Relaxed point defects in ZrSnO3 (R-3)

Each is one defect in a periodic cell, named by the atoms that it adds and removes. Nearby atoms may have rearranged, and its site needn't be the most stable one. Unless it was free, the lattice is the bulk crystal's, which may come from another functional.

One interstitial Zn atom (O36Sn12ZnZr12, charge +2), relaxed in HSE06:
61
Lattice="-2.7123 -7.8298 6.7609 -8.137 1.566 6.7609 -8.137 -1.566 -6.7609" pbc="T T T"
O -9.957 -1.547 -4.414
Zr -8.162 -1.571 -3.362
O -6.343 -1.58 -2.35
O -11.831 -1.496 -2.241
O -9.028 -3.091 -2.117
Sn -5.291 -3.051 -1.163
Sn -10.993 -3.125 -1.133
Sn -8.124 -1.556 1.133
Sn -10.914 -6.307 1.179
Sn -13.569 -1.573 1.207
Sn -2.755 -1.52 1.236
O -7.29 -6.301 2.214
O -9.93 -4.685 2.237
O -4.437 -4.655 2.247
O -7.199 -3.195 2.225
O -9.997 -1.585 2.222
O -12.627 0.003 2.237
O -9.955 -7.947 2.26
O -12.786 -6.257 2.291
O -15.42 -4.518 2.321
O -12.674 -3.173 2.285
O -1.636 -3.199 2.317
O -15.544 -1.705 2.308
O -4.581 -1.556 2.285
O -7.203 0.032 2.273
Zr -8.149 -7.858 3.328
Zr -8.126 -4.743 3.279
Zr -10.856 -3.153 3.294
Zr -5.424 -3.181 3.306
Zr -10.857 -0.023 3.313
Zr -13.582 -7.825 3.423
Zr -13.571 -4.697 3.398
Zr -2.708 -4.717 3.393
Zr -5.444 -0.01 3.384
Zr -16.28 -3.134 3.855
O -6.37 -7.918 4.415
O -8.975 -6.286 4.409
O -3.576 -6.282 4.432
O -11.776 -4.657 4.424
O -6.355 -4.682 4.397
O -9.05 -3.181 4.414
O -3.636 -3.164 4.417
O -11.643 -1.588 4.44
O -9.049 -0.012 4.437
O -11.78 -7.866 4.459
O -14.472 -6.249 4.464
O -6.317 -1.616 4.464
O -17.251 -4.7 4.637
O -14.438 -3.178 4.623
Sn -8.158 -1.608 5.309
Sn -5.457 -6.295 5.511
Sn -10.812 -6.249 5.53
Sn -16.283 -6.408 5.637
Zn -8.17 -1.591 7.834
Sn -13.534 -4.72 7.907
Sn -8.12 -4.759 7.987
O -12.62 -6.333 9.01
O -7.223 -6.338 9.058
O -9.954 -4.699 9.065
Zr -10.851 -6.265 10.094
O -9.11 -6.356 11.244

One interstitial Zn atom (O36Sn12ZnZr12, charge +1, atomic moments summing to 0.7 μB), loosely relaxed in HSE06:
61
Lattice="-2.7123 -7.8298 6.7609 -8.137 1.566 6.7609 -8.137 -1.566 -6.7609" pbc="T T T"
O -9.95 -1.544 -4.446
Zr -8.169 -1.575 -3.363
Zr -8.16 -4.694 -2.921
O -6.351 -1.575 -2.358
O -11.785 -1.473 -2.263
O -9.041 -3.08 -2.116
Sn -5.317 -3.045 -1.162
Sn -11.019 -3.114 -1.147
Sn -10.907 -6.294 1.164
Sn -13.581 -1.599 1.198
Sn -8.136 -1.569 1.191
Sn -2.735 -1.518 1.197
O -9.969 -7.958 2.232
O -7.301 -6.305 2.196
O -9.935 -4.688 2.216
O -4.427 -4.649 2.222
O -4.564 -1.554 2.235
O -12.635 -0.018 2.225
O -12.781 -6.238 2.264
O -15.427 -4.52 2.34
O -12.685 -3.18 2.285
O -7.226 -3.153 2.331
O -1.627 -3.193 2.32
O -15.547 -1.7 2.331
O -9.953 -1.597 2.332
O -7.227 -0.018 2.359
Zr -8.157 -7.868 3.277
Zr -8.138 -4.756 3.324
Zr -2.693 -4.716 3.347
Zr -10.86 -3.185 3.341
Zr -5.396 -3.166 3.332
Zr -13.569 -7.81 3.385
Zr -13.59 -4.689 3.39
Zr -10.861 -0.009 3.351
Zr -5.415 -0.016 3.388
O -11.777 -7.852 4.446
O -6.407 -7.896 4.403
O -8.993 -6.335 4.394
O -3.574 -6.248 4.42
O -11.815 -4.686 4.441
O -6.338 -4.696 4.401
O -3.589 -3.173 4.406
O -14.471 -6.259 4.453
O -9.184 -3.414 4.517
O -11.673 -1.587 4.456
O -9.172 0.206 4.531
O -17.25 -4.712 4.625
O -14.448 -3.179 4.625
O -6.028 -1.607 4.551
Sn -8.14 -1.601 5.178
Sn -5.441 -6.316 5.498
Sn -10.806 -6.249 5.524
Sn -16.28 -6.402 5.624
Zn -8.165 -1.577 7.775
Sn -13.54 -4.722 7.905
Sn -8.115 -4.733 7.965
O -12.627 -6.337 8.981
O -7.208 -6.324 9.029
O -9.947 -4.701 9.035
Zr -10.867 -6.26 10.111
O -9.093 -6.341 11.233

One interstitial Zn atom (O36Sn12ZnZr12), relaxed in HSE06:
61
Lattice="-2.7123 -7.8298 6.7609 -8.137 1.566 6.7609 -8.137 -1.566 -6.7609" pbc="T T T"
O -9.923 -1.55 -4.443
Zr -8.139 -1.565 -3.344
O -6.326 -1.515 -2.324
O -8.96 -3.118 -2.22
O -11.765 -1.486 -2.249
Sn -5.357 -3.139 -1.245
Sn -10.833 -3.076 -1.141
Sn -10.862 -6.315 1.137
Sn -13.645 -1.545 1.151
Sn -8.04 -1.516 1.17
Sn -2.718 -1.624 1.254
O -9.932 -7.905 2.245
O -12.733 -6.273 2.22
O -7.259 -6.263 2.247
O -9.888 -4.677 2.161
O -12.666 -3.189 2.162
O -9.971 -1.525 2.161
O -12.633 0.048 2.22
O -15.385 -4.653 2.308
O -7.159 -3.17 2.268
O -15.46 -1.577 2.301
O -4.561 -1.567 2.348
O -7.187 0.073 2.328
O -4.463 -4.667 2.427
O -1.816 -3.185 2.436
Zr -10.841 -3.127 3.159
Zr -13.557 -7.826 3.343
Zr -8.141 -7.832 3.31
Zr -13.557 -4.694 3.326
Zr -8.126 -4.7 3.317
Zr -10.85 0.004 3.309
Zr -16.272 -3.132 3.434
Zr -5.429 -3.126 3.439
Zr -5.418 0.006 3.445
Zr -2.715 -4.699 3.596
O -11.74 -4.64 4.323
O -9.094 -3.159 4.328
O -11.695 -1.598 4.327
O -6.369 -7.899 4.425
O -11.772 -7.841 4.442
O -8.993 -6.259 4.409
O -14.372 -6.249 4.459
O -6.397 -4.657 4.487
O -14.446 -3.172 4.453
O -6.301 -1.563 4.505
O -9.098 0.015 4.461
O -3.588 -6.303 4.591
O -17.166 -4.639 4.595
O -3.67 -3.15 4.596
Sn -10.837 -6.202 5.503
Sn -8.21 -1.611 5.537
Sn -16.187 -6.283 5.606
Sn -5.517 -6.311 5.585
Zn -10.849 -3.13 6.758
Sn -8.199 -4.686 8.002
Sn -13.484 -4.649 7.978
O -12.596 -6.276 9.052
O -7.231 -6.31 9.079
O -9.999 -4.662 9.188
Zr -10.846 -6.264 10.205
O -9.062 -6.308 11.295

One interstitial Zn atom (O36Sn12ZnZr12, charge -1, atomic moments summing to 0.6 μB), loosely relaxed in HSE06:
61
Lattice="-2.7123 -7.8298 6.7609 -8.137 1.566 6.7609 -8.137 -1.566 -6.7609" pbc="T T T"
O -10 -1.593 -4.471
Zr -8.201 -1.596 -3.347
O -12.006 -1.209 -2.351
O -8.955 -3.234 -2.296
O -6.466 -1.579 -2.197
Sn -5.608 -3.241 -1.146
Sn -10.377 -3.776 -0.853
Sn -11.638 -1.135 -0.258
Sn -2.784 -1.608 1.156
Sn -10.733 -6.256 1.285
Sn -8.267 -1.753 1.36
Zn -13.56 -1.527 1.569
O -15.369 -4.633 2.104
O -12.721 -6.238 2.166
O -1.843 -3.204 2.196
O -7.31 -0.013 2.226
O -12.575 -3.186 2.346
O -4.612 -1.638 2.308
O -15.494 -1.528 2.253
O -9.924 -7.906 2.37
O -4.598 -4.636 2.382
O -7.365 -6.269 2.474
O -9.914 -4.686 2.459
O -12.61 0.056 2.518
O -7.286 -3.182 2.608
O -9.989 -1.601 2.574
Zr -13.617 -7.788 3.201
Zr -13.575 -4.667 3.24
Zr -16.285 -3.147 3.21
Zr -5.454 0.003 3.171
Zr -2.759 -4.707 3.339
Zr -8.168 -7.874 3.506
Zr -10.874 -3.19 3.624
Zr -5.461 -3.131 3.599
Zr -8.219 -4.719 3.728
Zr -10.899 -0.039 3.651
O -14.54 -6.249 4.284
O -11.898 -7.863 4.384
O -3.549 -6.267 4.432
O -17.219 -4.658 4.383
O -14.566 -3.215 4.381
O -11.942 -4.754 4.525
O -3.598 -3.245 4.568
O -6.138 -1.439 4.555
O -9.074 0.255 4.588
O -6.397 -7.867 4.668
O -9.08 -6.379 4.668
O -6.326 -4.676 4.688
O -11.802 -1.609 4.668
O -9.304 -3.487 4.802
Sn -16.265 -6.251 5.479
Sn -11.02 -6.344 5.615
Sn -5.307 -6.312 5.661
Sn -7.332 -0.326 5.885
Sn -8.223 -4.647 7.786
Sn -13.751 -4.688 8.081
O -7.279 -6.328 8.829
O -10.029 -4.707 8.985
O -12.789 -6.335 9.112
Zr -10.971 -6.27 9.99
O -9.233 -6.476 11.281

One interstitial Zn atom (O36Sn12ZnZr12, charge -2), loosely relaxed in HSE06:
61
Lattice="-2.7123 -7.8298 6.7609 -8.137 1.566 6.7609 -8.137 -1.566 -6.7609" pbc="T T T"
O -9.986 -1.579 -4.561
Zr -8.186 -1.58 -3.445
O -11.97 -1.276 -2.42
O -9.179 -5.989 -2.32
O -8.955 -3.13 -2.335
O -6.46 -1.559 -2.251
Sn -5.624 -3.201 -1.171
Sn -10.307 -3.76 -0.843
Sn -11.695 -1.081 -0.288
Sn -2.801 -1.638 1.12
Sn -10.777 -6.243 1.229
Sn -8.275 -1.717 1.363
Zn -13.544 -1.581 1.536
O -12.794 -6.212 2.144
O -15.402 -4.636 2.158
O -1.867 -3.193 2.172
O -15.484 -1.521 2.211
O -9.881 -7.89 2.294
O -4.646 -1.647 2.261
O -7.339 0.012 2.263
O -9.939 -4.692 2.444
O -4.596 -4.652 2.373
O -12.592 -3.203 2.364
O -7.329 -6.264 2.454
O -12.586 0.045 2.486
O -7.31 -3.184 2.573
O -9.983 -1.608 2.586
Zr -13.622 -7.804 3.143
Zr -16.323 -3.128 3.249
Zr -5.467 -0.017 3.171
Zr -13.608 -4.676 3.276
Zr -2.73 -4.669 3.425
Zr -8.149 -7.873 3.458
Zr -10.904 -3.198 3.615
Zr -5.464 -3.154 3.558
Zr -10.882 -0.038 3.649
Zr -8.234 -4.719 3.695
O -11.883 -7.843 4.304
O -14.496 -6.288 4.297
O -14.568 -3.178 4.384
O -3.577 -6.243 4.492
O -11.946 -4.765 4.536
O -6.142 -1.478 4.53
O -9.082 -6.39 4.624
O -3.651 -3.199 4.577
O -9.093 0.256 4.643
O -6.406 -7.871 4.655
O -6.354 -4.676 4.667
O -11.808 -1.605 4.661
O -9.32 -3.505 4.784
Sn -11.024 -6.38 5.584
Sn -5.36 -6.294 5.672
Sn -15.964 -6.489 5.785
Sn -7.295 -0.423 5.924
Sn -8.263 -4.63 7.843
Sn -13.692 -4.707 8.089
O -7.311 -6.327 8.826
O -10 -4.699 9.092
O -12.742 -6.33 9.158
Zr -10.941 -6.247 10.112
O -9.207 -6.568 11.371

One interstitial Al atom (AlO36Sn12Zr12, charge +3), loosely relaxed in r2SCAN+rVV10:
61
Lattice="-2.7123 -7.8298 6.7609 -8.137 1.566 6.7609 -8.137 -1.566 -6.7609" pbc="T T T"
O -9.896 -1.537 -4.487
Zr -8.182 -1.534 -3.356
O -8.985 -3.131 -2.296
O -6.227 -1.753 -2.326
O -11.786 -1.499 -2.299
Sn -10.845 -3.12 -1.194
Sn -5.423 -3.134 -0.718
Sn -13.584 -1.547 0.691
Sn -10.847 -6.284 1.148
Sn -8.156 -1.556 1.18
Sn -2.738 -1.563 1.176
O -9.931 -7.899 2.284
O -7.312 -6.279 2.262
O -12.715 -6.216 2.265
O -15.34 -4.631 2.293
O -9.951 -4.644 2.27
O -4.495 -4.638 2.287
O -7.222 -3.178 2.285
O -1.765 -3.151 2.278
O -12.784 -2.933 2.295
O -15.164 -1.553 2.31
O -4.59 -1.563 2.263
O -10.023 -1.549 2.269
O -12.782 -0.187 2.304
O -7.241 0.038 2.275
Zr -13.594 -7.829 3.346
Zr -10.829 -3.147 3.324
Zr -5.445 0.007 3.348
Zr -8.154 -7.782 3.354
Zr -13.57 -4.734 3.377
Zr -8.134 -4.679 3.391
Zr -2.737 -4.7 3.403
Zr -16.32 -3.148 3.354
Zr -5.433 -3.119 3.408
Al -13.573 -1.562 3.365
Zr -10.829 0.027 3.384
O -6.388 -7.885 4.444
O -11.792 -4.615 4.442
O -14.366 -2.93 4.43
O -11.986 -1.565 4.424
O -11.771 -7.867 4.458
O -9.013 -6.3 4.462
O -3.58 -6.264 4.476
O -14.409 -6.229 4.478
O -6.373 -4.662 4.479
O -17.162 -4.631 4.482
O -9.122 -3.145 4.466
O -3.634 -3.15 4.478
O -6.287 -1.55 4.493
O -9.115 0.033 4.47
Sn -16.29 -6.271 5.566
Sn -5.439 -6.278 5.588
Sn -10.879 -6.226 5.58
Sn -8.148 -1.559 5.573
Sn -13.561 -4.667 7.94
Sn -8.159 -4.673 7.919
O -12.697 -6.311 9.027
O -7.222 -6.286 9.028
O -10.012 -4.682 9.039
Zr -10.852 -6.244 10.114
O -9.092 -6.304 11.231

One interstitial Al atom (AlO36Sn12Zr12, charge +1), loosely relaxed in r2SCAN+rVV10:
61
Lattice="-2.7123 -7.8298 6.7609 -8.137 1.566 6.7609 -8.137 -1.566 -6.7609" pbc="T T T"
O -9.888 -1.488 -4.471
Zr -8.171 -1.573 -3.271
O -6.304 -1.642 -2.283
O -11.808 -1.521 -2.337
O -9.097 -3.144 -2.23
Sn -10.969 -3.227 -1.195
Sn -12.056 -0.674 0.67
Sn -8.236 -1.494 1.101
Sn -2.671 -1.513 1.136
Sn -10.83 -6.375 1.176
O -4.334 -4.388 2.075
O -7.255 -3.166 2.093
O -7.422 -6.433 2.218
O -10.017 -4.658 2.23
O -4.559 -1.474 2.153
O -10.245 -1.418 2.201
O -7.26 0.05 2.206
O -12.67 -6.215 2.301
O -15.397 -4.651 2.304
O -1.722 -3.104 2.264
O -9.968 -7.847 2.431
O -12.771 -2.972 2.465
O -15.276 -1.562 2.567
O -12.724 -0.109 2.601
Zr -8.128 -4.7 3.197
Zr -5.418 -3.099 3.168
Zr -13.609 -4.695 3.274
Zr -2.752 -4.668 3.269
Zr -10.856 -3.11 3.297
Zr -5.447 0.024 3.298
Zr -13.585 -7.82 3.39
Zr -16.321 -3.112 3.446
Al -13.626 -1.555 3.498
Zr -8.225 -7.792 3.6
Zr -10.851 0.034 3.836
O -6.363 -4.632 4.27
O -9.045 -3.104 4.306
O -3.61 -6.225 4.377
O -3.722 -3.195 4.416
O -6.256 -1.558 4.368
O -14.458 -6.216 4.463
O -9.034 -6.147 4.516
O -17.237 -4.654 4.487
O -14.385 -3.063 4.503
O -11.872 -1.626 4.478
O -11.822 -7.826 4.557
O -11.869 -4.498 4.627
O -8.982 0.014 4.562
O -6.385 -7.757 4.65
Sn -16.397 -6.291 5.501
Sn -5.393 -6.041 5.543
Sn -10.901 -6.192 5.611
Sn -7.991 -1.653 5.567
Sn -12.978 -3.003 6.367
Sn -13.979 -5.63 7.633
Sn -8.143 -4.669 7.903
O -7.2 -6.253 9.009
O -10.02 -4.702 8.97
O -12.763 -6.454 9.196
Zr -10.902 -6.242 10.045
O -9.114 -6.294 11.16

One interstitial Al atom (AlO36Sn12Zr12, charge -1), loosely relaxed in r2SCAN+rVV10:
61
Lattice="-2.7123 -7.8298 6.7609 -8.137 1.566 6.7609 -8.137 -1.566 -6.7609" pbc="T T T"
O -9.936 -1.558 -4.63
Zr -8.169 -1.565 -3.498
O -6.33 -1.701 -2.502
O -11.729 -1.521 -2.47
O -8.996 -3.188 -2.437
Sn -10.8 -3.094 -1.269
Sn -6.764 -4.373 -0.48
Sn -12.392 -0.458 0.227
Sn -2.849 -1.629 1.018
Sn -10.669 -6.184 1.113
Sn -8.26 -1.675 1.299
O -12.679 -6.271 2.048
O -15.38 -4.674 2.006
O -1.876 -3.228 2.091
O -9.925 -7.827 2.235
O -4.661 -1.707 2.182
O -7.294 -6.274 2.35
O -9.901 -4.614 2.329
O -15.258 -1.551 2.286
O -7.29 -0.046 2.252
O -4.527 -4.735 2.397
O -12.715 -2.992 2.369
O -12.704 -0.1 2.383
O -7.293 -3.145 2.56
O -9.922 -1.575 2.57
Zr -13.55 -4.712 3.032
Zr -16.349 -3.133 3.012
Zr -13.593 -7.82 3.225
Zr -5.435 -0.08 3.211
Al -13.578 -1.561 3.321
Zr -8.17 -7.824 3.424
Zr -2.695 -4.756 3.404
Zr -5.434 -3.182 3.521
Zr -8.207 -4.686 3.641
Zr -10.874 -3.159 3.57
Zr -10.835 -0.023 3.669
O -14.479 -3.063 4.221
O -14.414 -6.168 4.274
O -17.103 -4.584 4.292
O -11.831 -7.902 4.365
O -11.927 -4.784 4.364
O -11.982 -1.583 4.396
O -9.101 -6.395 4.548
O -3.508 -6.25 4.538
O -3.549 -3.186 4.464
O -6.436 -7.827 4.567
O -6.343 -4.71 4.623
O -5.88 -1.55 4.643
O -9.218 0.321 4.708
O -9.343 -3.54 4.767
Sn -11.037 -6.298 5.546
Sn -5.357 -6.329 5.653
Sn -15.892 -5.65 5.784
Sn -6.792 -0.359 6.238
Sn -8.281 -4.764 7.809
Sn -13.554 -4.774 8.094
O -7.266 -6.337 8.929
O -12.724 -6.363 9.135
O -10.008 -4.775 9.06
Zr -10.879 -6.34 10.21
O -9.207 -6.736 11.311

One interstitial Al atom (AlO36Sn12Zr12, charge -3), loosely relaxed in r2SCAN+rVV10:
61
Lattice="-2.7123 -7.8298 6.7609 -8.137 1.566 6.7609 -8.137 -1.566 -6.7609" pbc="T T T"
Zr -8.103 -1.48 -3.56
O -9.107 -3.016 -2.645
O -11.686 -1.592 -2.607
O -9.149 -5.854 -2.384
O -6.227 -1.769 -2.283
Sn -10.79 -3.08 -1.192
Sn -6.136 -3.485 -0.497
Sn -13.169 -1.466 0.007
Sn -3.302 -2.31 0.57
Sn -10.744 -6.236 1.168
Sn -8.225 -1.663 1.218
O -12.315 -8.912 1.995
O -4.801 -1.739 2.084
O -12.703 -6.089 2.211
O -15.396 -4.667 2.248
O -7.24 0.065 2.185
O -9.729 -7.749 2.32
O -15.157 -1.501 2.349
O -9.914 -4.694 2.354
O -4.608 -4.668 2.417
O -7.234 -6.296 2.47
O -7.363 -3.171 2.517
O -12.729 -3.028 2.462
O -9.915 -1.612 2.472
O -12.632 -0.087 2.521
Zr -16.447 -3.035 3.077
Zr -5.352 -0.012 3.07
Zr -13.488 -7.806 3.177
Al -13.523 -1.559 3.337
Zr -13.645 -4.699 3.393
Zr -8.043 -7.86 3.534
Zr -2.732 -4.664 3.475
Zr -10.868 -3.204 3.499
Zr -5.52 -3.121 3.526
Zr -8.208 -4.728 3.64
Zr -10.724 -0.045 3.575
O -11.749 -7.869 4.434
O -14.45 -2.957 4.366
O -11.832 -1.583 4.408
O -6.171 -1.391 4.435
O -14.354 -6.319 4.459
O -3.5 -6.281 4.547
O -11.884 -4.735 4.526
O -3.688 -3.103 4.503
O -6.264 -7.873 4.63
O -8.941 0.153 4.61
O -9.008 -6.404 4.675
O -6.373 -4.648 4.66
O -9.318 -3.499 4.715
Sn -10.97 -6.315 5.637
Sn -5.314 -6.291 5.714
Sn -16.08 -6.553 5.795
Sn -7.64 -1.018 6.036
Sn -8.23 -4.602 7.857
Sn -13.596 -4.697 8.076
O -7.156 -6.262 8.835
O -10.065 -1.763 8.794
O -10.032 -4.649 9.038
O -12.649 -6.338 9.121
Zr -10.764 -6.252 10.139
O -8.912 -6.316 11.053

One interstitial Al atom (AlO36Sn12Zr12, charge -2, atomic moments summing to 0.6 μB), loosely relaxed in r2SCAN+rVV10:
61
Lattice="-2.7123 -7.8298 6.7609 -8.137 1.566 6.7609 -8.137 -1.566 -6.7609" pbc="T T T"
Zr -8.144 -1.463 -3.57
O -9.114 -3.087 -2.65
O -11.655 -1.544 -2.609
O -6.296 -1.699 -2.469
Sn -10.76 -3.02 -1.333
Sn -6.735 -4.297 -0.433
Sn -12.381 -0.225 0.308
Sn -3.794 -3 0.728
Sn -10.701 -6.217 1.132
Sn -8.247 -1.674 1.319
O -12.403 -8.922 2.001
O -15.391 -4.617 2.001
O -12.683 -6.116 2.083
O -4.863 -1.762 2.114
O -15.236 -1.473 2.246
O -7.252 -0.023 2.242
O -9.793 -7.735 2.29
O -9.903 -4.659 2.325
O -4.394 -4.416 2.301
O -7.221 -6.352 2.398
O -12.727 -2.981 2.384
O -12.635 -0.1 2.448
O -7.307 -3.153 2.604
O -9.905 -1.619 2.619
Zr -16.412 -3.027 2.909
Zr -13.631 -4.654 3.132
Zr -5.355 -0.056 3.122
Zr -13.528 -7.769 3.161
Al -13.582 -1.549 3.325
Zr -2.676 -4.73 3.461
Zr -10.895 -3.213 3.533
Zr -8.099 -7.845 3.556
Zr -8.202 -4.728 3.606
Zr -5.461 -3.157 3.628
Zr -10.742 -0.102 3.828
O -14.554 -2.981 4.203
O -14.469 -6.136 4.309
O -17.096 -4.438 4.305
O -11.817 -7.853 4.421
O -11.958 -4.766 4.434
O -11.97 -1.639 4.426
O -3.58 -6.264 4.483
O -3.554 -3.164 4.542
O -9.037 -6.399 4.637
O -6.334 -4.731 4.629
O -6.356 -7.903 4.709
O -9.349 -3.584 4.737
O -5.849 -1.469 4.657
O -9.062 0.243 4.807
Sn -11.019 -6.276 5.596
Sn -5.329 -6.326 5.725
Sn -15.952 -5.501 5.783
Sn -6.825 -0.26 6.138
Sn -8.293 -4.693 7.824
Sn -13.604 -5.176 7.918
O -10.017 -1.853 8.763
O -7.249 -6.267 8.895
O -9.973 -4.772 9.138
O -12.664 -6.582 9.24
Zr -10.84 -6.349 10.197
O -9.126 -6.71 11.269

One interstitial Al atom (AlO36Sn12Zr12, atomic moments summing to 0.5 μB), loosely relaxed in r2SCAN+rVV10:
61
Lattice="-2.7123 -7.8298 6.7609 -8.137 1.566 6.7609 -8.137 -1.566 -6.7609" pbc="T T T"
O -9.909 -1.514 -4.528
Zr -8.168 -1.586 -3.355
O -6.314 -1.667 -2.351
O -11.786 -1.507 -2.353
O -9.078 -3.148 -2.299
Sn -10.885 -3.168 -1.196
Sn -11.954 -0.641 0.66
Sn -10.812 -6.331 1.146
Sn -2.742 -1.57 1.138
Sn -8.18 -1.507 1.127
O -12.72 -6.254 2.172
O -15.417 -4.688 2.242
O -9.941 -4.617 2.162
O -4.382 -4.386 2.198
O -7.236 -3.126 2.219
O -4.584 -1.5 2.232
O -10.22 -1.398 2.175
O -7.399 -6.41 2.264
O -1.769 -3.134 2.255
O -7.265 0.052 2.26
O -9.963 -7.831 2.381
O -12.742 -2.975 2.391
O -15.278 -1.557 2.469
O -12.715 -0.101 2.557
Zr -13.588 -4.692 3.239
Zr -8.132 -4.706 3.222
Zr -13.576 -7.816 3.311
Zr -2.745 -4.661 3.349
Zr -10.864 -3.13 3.301
Zr -5.439 -3.071 3.336
Zr -5.445 0.044 3.345
Zr -16.287 -3.12 3.367
Al -13.618 -1.587 3.464
Zr -8.229 -7.797 3.576
Zr -10.866 0.02 3.816
O -11.783 -4.684 4.345
O -14.412 -3.101 4.348
O -9.07 -3.1 4.34
O -14.444 -6.227 4.416
O -3.615 -6.224 4.442
O -6.38 -4.629 4.372
O -11.873 -1.633 4.422
O -11.834 -7.862 4.483
O -9.031 -6.165 4.507
O -17.214 -4.636 4.479
O -3.697 -3.178 4.509
O -6.267 -1.518 4.472
O -9.007 0.018 4.593
O -6.405 -7.785 4.658
Sn -16.338 -6.261 5.505
Sn -10.948 -6.196 5.571
Sn -5.423 -6.096 5.59
Sn -8.059 -1.655 5.611
Sn -13.051 -2.869 6.783
Sn -13.906 -5.534 7.62
Sn -8.205 -4.688 7.888
O -7.243 -6.273 8.99
O -10.046 -4.693 9.021
O -12.76 -6.421 9.223
Zr -10.915 -6.237 10.089
O -9.112 -6.277 11.191

One interstitial Al atom (AlO36Sn12Zr12, charge +2, atomic moments summing to 0.6 μB), loosely relaxed in r2SCAN+rVV10:
61
Lattice="-2.7123 -7.8298 6.7609 -8.137 1.566 6.7609 -8.137 -1.566 -6.7609" pbc="T T T"
O -9.901 -1.487 -4.508
Zr -8.186 -1.569 -3.318
O -9.103 -3.15 -2.273
O -6.315 -1.671 -2.316
O -11.794 -1.507 -2.347
Sn -10.949 -3.212 -1.23
Sn -11.874 -0.741 0.75
Sn -10.78 -6.377 1.149
Sn -8.19 -1.508 1.125
Sn -2.697 -1.515 1.118
O -4.393 -4.473 2.138
O -12.644 -6.21 2.25
O -9.999 -4.662 2.247
O -15.411 -4.648 2.229
O -7.274 -3.164 2.151
O -1.758 -3.124 2.233
O -4.572 -1.491 2.155
O -10.248 -1.409 2.237
O -7.271 0.043 2.241
O -7.399 -6.419 2.295
O -9.946 -7.843 2.423
O -12.748 -2.919 2.39
O -15.299 -1.559 2.504
O -12.687 -0.1 2.602
Zr -13.624 -4.692 3.147
Zr -5.413 -3.112 3.185
Zr -8.127 -4.686 3.285
Zr -2.77 -4.697 3.271
Zr -10.842 -3.133 3.27
Zr -5.446 0.015 3.315
Zr -13.589 -7.806 3.357
Zr -16.353 -3.12 3.38
Al -13.66 -1.537 3.41
Zr -8.245 -7.795 3.643
Zr -10.867 0.036 3.925
O -6.374 -4.611 4.344
O -9.085 -3.101 4.344
O -14.423 -6.172 4.402
O -3.609 -6.236 4.418
O -3.696 -3.181 4.413
O -14.367 -3.045 4.426
O -6.242 -1.556 4.397
O -11.825 -7.83 4.525
O -9.067 -6.159 4.549
O -17.212 -4.658 4.45
O -11.928 -1.659 4.524
O -11.916 -4.462 4.598
O -8.993 0 4.611
O -6.408 -7.769 4.71
Sn -16.336 -6.259 5.49
Sn -10.957 -6.202 5.609
Sn -5.384 -6.033 5.6
Sn -7.97 -1.662 5.604
Sn -12.924 -2.944 6.083
Sn -13.947 -5.484 7.795
Sn -8.2 -4.715 7.88
O -7.215 -6.259 9.004
O -10.048 -4.739 8.988
O -12.799 -6.469 9.265
Zr -10.894 -6.262 10.112
O -9.096 -6.292 11.188

One interstitial Al atom (AlO36Sn12Zr12, charge +3), loosely relaxed in HSE06:
61
Lattice="-2.7123 -7.8298 6.7609 -8.137 1.566 6.7609 -8.137 -1.566 -6.7609" pbc="T T T"
O -9.888 -1.531 -4.481
Zr -8.179 -1.537 -3.357
O -8.977 -3.131 -2.309
O -6.228 -1.752 -2.321
O -11.789 -1.491 -2.309
Sn -10.845 -3.119 -1.223
Sn -5.426 -3.132 -0.716
Sn -13.584 -1.548 0.69
Sn -10.843 -6.287 1.176
Sn -8.161 -1.56 1.206
Sn -2.738 -1.56 1.196
O -9.924 -7.909 2.296
O -7.318 -6.281 2.272
O -12.72 -6.211 2.277
O -15.333 -4.62 2.305
O -9.95 -4.634 2.282
O -4.489 -4.633 2.293
O -7.221 -3.188 2.294
O -1.757 -3.155 2.282
O -12.783 -2.931 2.297
O -15.16 -1.554 2.307
O -4.596 -1.563 2.27
O -10.034 -1.549 2.284
O -12.784 -0.19 2.3
O -7.238 0.042 2.28
Zr -13.59 -7.828 3.346
Zr -10.829 -3.145 3.33
Zr -5.444 0.006 3.346
Zr -8.154 -7.783 3.355
Zr -13.572 -4.731 3.379
Zr -8.135 -4.681 3.394
Zr -2.735 -4.699 3.4
Zr -16.317 -3.146 3.355
Zr -5.433 -3.121 3.404
Al -13.575 -1.559 3.368
Zr -10.833 0.029 3.383
O -6.394 -7.893 4.434
O -11.8 -4.604 4.435
O -14.365 -2.927 4.435
O -11.989 -1.563 4.429
O -11.772 -7.877 4.453
O -9.004 -6.302 4.458
O -3.571 -6.263 4.464
O -14.404 -6.229 4.469
O -6.378 -4.654 4.472
O -17.164 -4.624 4.474
O -9.127 -3.151 4.461
O -3.638 -3.157 4.468
O -6.281 -1.552 4.48
O -9.123 0.038 4.461
Sn -16.296 -6.277 5.541
Sn -8.145 -1.558 5.547
Sn -5.438 -6.28 5.562
Sn -10.881 -6.225 5.557
Sn -8.157 -4.67 7.946
Sn -13.56 -4.665 7.962
O -12.696 -6.318 9.032
O -7.213 -6.295 9.033
O -10.019 -4.682 9.047
Zr -10.853 -6.246 10.112
O -9.099 -6.312 11.218
